Relaxed structures from a DFT study of interstitial F in amorphous In-Ga-Zn oxide (In:Ga:Zn = 1:3:6)

They can include metastable forms and reference structures, such as a clean host or a free molecule. Learned potentials proposed many of the starting structures, and made any amorphous part.

A periodic cell (FGa21In7O84Zn42, charge -1), relaxed in r2SCAN:
155
Lattice="12.5908 0 0 0 12.5908 0 0 0 12.5908" pbc="T T T"
O 7.777 7.501 0.244
O 2.658 7.563 0.196
Zn 1.466 0.411 0.302
Ga 1.223 6.489 0.445
O 11.135 4.236 0.626
O 10.673 9.233 0.628
Zn 0.283 3.405 0.944
Zn 10.679 7.279 1.035
Ga 11.734 10.692 1.11
O 7.692 0.33 1.199
Ga 9.496 0.762 1.171
O 1.578 4.92 1.332
Zn 8.931 10.156 1.252
Zn 4.679 10.949 1.374
O 10.253 11.727 1.429
O 8.286 4.081 1.452
O 5.409 9.071 1.522
O 3.731 2.187 1.554
Ga 6.52 3.336 1.573
In 7.532 6.153 1.75
O 12.559 7.021 1.773
O 2.908 10.226 1.79
O 5.773 4.991 1.892
In 3.497 8.284 1.942
Zn 2.926 3.783 2.071
O 1.722 0.161 2.3
O 9.476 6.621 2.349
Zn 10.065 3.778 2.356
O 9.893 1.812 2.645
O 0.071 10.249 2.64
Zn 6.703 0.468 2.863
O 0.991 3.083 2.892
O 4.978 12.136 2.868
Zn 3.566 0.962 2.976
Zn 0.286 5.188 2.988
O 8.101 10.083 3.009
Ga 1.746 10.964 2.984
O 6.467 2.366 3.1
Zn 6.504 8.968 3.212
Zn 0.598 1.306 3.328
O 3.435 6.782 3.282
Zn 12.492 8.395 3.289
Zn 4.93 5.625 3.498
O 11.144 4.664 3.648
O 6.756 7.016 3.587
O 3.691 4.004 3.891
Ga 10.168 6.185 3.974
Ga 10.13 1.138 4.315
O 1.506 8.463 4.381
O 11.098 7.668 4.501
O 11.924 1.024 4.632
O 5.364 9.551 4.647
Ga 8.37 10.993 4.568
O 7.382 12.573 4.64
In 5.323 2.918 4.719
Zn 1.981 3.667 4.701
O 2.478 11.15 4.66
O 1.099 5.488 4.845
Ga 2.331 6.905 4.771
In 4.601 11.471 4.846
O 4.09 1.164 4.902
O 9.97 11.931 4.934
O 8.924 5.435 5.13
Ga 7.249 6.172 5.167
O 5.821 4.978 5.259
O 9.281 2.15 5.616
Zn 1.633 9.814 5.827
O 12.279 10.188 5.885
O 7.948 9.963 6.014
Ga 7.814 1.088 6.114
O 1.582 2.517 6.109
Zn 12.292 2.159 6.169
Ga 11.355 11.726 6.202
O 3.277 6.695 6.303
Zn 6.177 8.938 6.27
O 6.397 2.229 6.373
Zn 9.647 4.021 6.366
In 11.246 8.467 6.396
Zn 4.61 5.29 6.744
Zn 0.184 5.519 6.676
O 7.099 7.184 6.671
O 11.562 3.854 6.846
O 5.008 11.795 6.854
In 4.087 1.211 7.085
O 12.165 0.45 7.189
O 3.95 3.455 7.365
O 12.565 7.299 7.387
O 8.07 0.088 7.637
O 2.277 9.255 7.603
Ga 8.795 10.072 7.625
O 9.589 8.344 7.65
O 10.4 10.994 7.712
Zn 2.061 3.363 7.752
O 4.919 8.894 7.756
Ga 3.515 7.669 7.887
O 2.63 12.513 7.913
O 9.237 5.283 7.979
Ga 8.404 6.936 7.978
Zn 3.621 10.726 7.977
Zn 6.59 2.747 8.282
Ga 0.962 0.37 8.395
O 1.027 4.886 8.428
O 4.529 6.125 8.512
O 8.519 2.684 8.669
Zn 12.13 3.525 8.709
In 6.313 12.158 8.661
O 5.291 1.384 8.833
Zn 0.853 8.344 8.762
O 7.503 10.189 8.923
O 0.985 2.124 9.067
Zn 8.882 0.941 9.323
Zn 4.325 4.151 9.251
O 6.202 4.244 9.414
Ga 9.208 4.162 9.442
Zn 5.828 9.264 9.43
Ga 11.09 11.517 9.383
O 2.44 7.322 9.545
O 0.354 11.591 9.522
O 7.642 7.203 9.621
O 4.845 11.015 9.56
O 10.695 0.652 9.788
Zn 5.844 6.469 9.892
Ga 1.817 5.602 9.965
O 10.943 3.778 10.172
O 2.832 4.105 10.426
O 0.146 8.939 10.449
O 10.238 10.313 10.457
O 7.59 12.513 10.541
Zn 8.401 10.603 10.62
Zn 1.949 2.397 10.8
O 5.208 8.236 10.909
Zn 3.823 11.809 10.941
Ga 0.926 10.511 10.962
O 8.484 4.64 11.086
Zn 3.261 8.39 11.108
O 2.692 10.243 11.098
Zn 11.387 1.757 11.185
Zn 6.584 3.883 11.225
Zn 10.983 8.7 11.204
Zn 8.51 6.677 11.268
O 0.649 5.865 11.379
Zn 11.414 5.218 11.476
O 2.9 0.847 11.557
F 5.806 5.638 11.692
O 10.437 6.893 11.653
O 0.472 2.042 12.166
O 9.79 1.742 12.279
Ga 6.97 12.21 12.26
Zn 9.361 3.584 12.447
Zn 6.342 8.684 12.416
O 7.567 10.381 12.374
Zn 4.502 1.525 12.546
O 6.142 2.589 12.515
O 0.299 11.43 12.459
O 5.146 12.153 12.487

A periodic cell (FGa21In7O84Zn42, charge -1), relaxed in HSE06:
155
Lattice="12.5908 0 0 0 12.5908 0 0 0 12.5908" pbc="T T T"
O 7.74 7.447 0.228
O 2.658 7.563 0.2
Zn 1.477 0.413 0.302
Ga 1.228 6.485 0.447
O 11.136 4.233 0.619
O 10.683 9.241 0.634
Zn 0.293 3.415 0.924
Zn 10.687 7.284 1.033
Ga 11.745 10.695 1.109
O 7.696 0.309 1.201
Ga 9.491 0.761 1.18
O 1.583 4.92 1.326
Zn 8.945 10.184 1.265
Zn 4.687 10.948 1.4
O 10.272 11.738 1.42
O 3.69 2.166 1.546
O 8.292 4.083 1.466
O 5.417 9.07 1.528
Ga 6.529 3.347 1.575
In 7.543 6.148 1.764
O 12.566 7.024 1.766
O 2.921 10.21 1.816
O 5.788 5 1.894
In 3.518 8.278 1.922
Zn 2.927 3.778 2.073
O 1.719 0.151 2.307
O 9.473 6.64 2.345
Zn 10.076 3.758 2.357
O 0.077 10.248 2.637
O 9.873 1.799 2.658
Zn 6.71 0.474 2.874
O 0.994 3.095 2.888
O 4.984 12.133 2.894
Zn 3.574 0.958 2.983
Zn 0.291 5.18 2.993
O 8.12 10.086 3.024
Ga 1.747 10.959 2.983
O 6.434 2.367 3.087
Zn 6.521 8.97 3.22
Zn 0.595 1.316 3.308
O 3.451 6.812 3.289
Zn 12.491 8.393 3.288
Zn 4.932 5.631 3.493
O 11.138 4.68 3.634
O 6.774 7.015 3.588
O 3.701 4.005 3.887
Ga 10.16 6.19 3.962
Ga 10.13 1.131 4.326
O 1.483 8.449 4.403
O 11.085 7.669 4.497
O 7.444 0.007 4.627
O 11.921 1.063 4.61
Ga 8.39 10.999 4.578
In 5.325 2.924 4.718
Zn 1.99 3.668 4.7
O 5.383 9.564 4.65
O 2.474 11.135 4.661
O 1.113 5.489 4.842
Ga 2.336 6.908 4.768
In 4.578 11.453 4.849
O 4.093 1.178 4.911
O 9.999 11.921 4.94
O 8.925 5.439 5.122
Ga 7.249 6.167 5.166
O 5.818 4.984 5.254
O 9.294 2.149 5.624
Zn 1.61 9.806 5.832
O 12.257 10.166 5.933
O 7.96 9.979 6.023
Ga 7.82 1.107 6.114
O 1.585 2.526 6.111
Zn 12.301 2.156 6.161
Ga 11.338 11.704 6.237
O 6.417 2.257 6.35
O 3.275 6.699 6.3
Zn 6.186 8.943 6.273
Zn 9.657 4.025 6.359
In 11.243 8.433 6.39
Zn 4.593 5.283 6.738
Zn 0.194 5.511 6.678
O 7.116 7.188 6.66
O 11.567 3.853 6.846
O 4.995 11.796 6.837
In 4.077 1.206 7.073
O 12.169 0.439 7.175
O 3.942 3.451 7.367
O 12.549 7.287 7.395
O 8.049 0.108 7.636
O 9.591 8.337 7.637
O 2.283 9.252 7.604
Ga 8.798 10.057 7.633
O 10.377 11.011 7.741
Zn 2.055 3.352 7.763
O 4.918 8.892 7.751
Ga 3.52 7.668 7.881
O 2.619 12.524 7.897
O 9.228 5.278 7.981
Ga 8.405 6.929 7.973
Zn 3.614 10.735 7.975
Zn 6.584 2.747 8.269
Ga 0.955 0.369 8.388
O 1.025 4.882 8.434
O 4.534 6.13 8.503
In 6.308 12.162 8.643
O 8.508 2.682 8.686
Zn 12.122 3.534 8.711
O 5.288 1.373 8.793
Zn 0.861 8.334 8.756
O 7.504 10.191 8.92
O 0.972 2.116 9.064
Zn 4.323 4.167 9.243
Zn 8.874 0.938 9.323
O 6.196 4.233 9.409
Ga 9.191 4.161 9.445
Zn 5.813 9.285 9.422
Ga 11.087 11.52 9.403
O 2.443 7.309 9.54
O 4.845 11.035 9.546
O 0.349 11.603 9.529
O 7.649 7.189 9.613
O 10.685 0.648 9.801
Zn 5.843 6.479 9.89
Ga 1.816 5.595 9.966
O 10.929 3.794 10.168
O 2.823 4.097 10.41
O 0.149 8.953 10.437
O 10.234 10.315 10.464
O 7.576 12.505 10.543
Zn 8.397 10.61 10.615
Zn 1.948 2.382 10.792
O 5.214 8.254 10.904
Ga 0.932 10.514 10.956
Zn 3.833 11.798 10.956
O 8.471 4.635 11.089
Zn 3.262 8.381 11.104
O 2.693 10.238 11.089
Zn 11.376 1.756 11.198
Zn 6.563 3.901 11.227
Zn 10.997 8.71 11.21
Zn 8.522 6.67 11.26
O 0.657 5.867 11.382
Zn 11.418 5.227 11.471
O 2.91 0.844 11.555
F 5.685 5.613 11.659
O 10.441 6.901 11.652
O 0.473 2.036 12.165
O 9.789 1.748 12.3
Ga 6.971 12.195 12.263
Zn 6.348 8.679 12.422
O 7.578 10.376 12.378
O 6.139 2.602 12.526
Zn 9.357 3.591 12.452
O 0.315 11.419 12.461
O 5.152 12.143 12.499
Zn 4.509 1.522 12.559
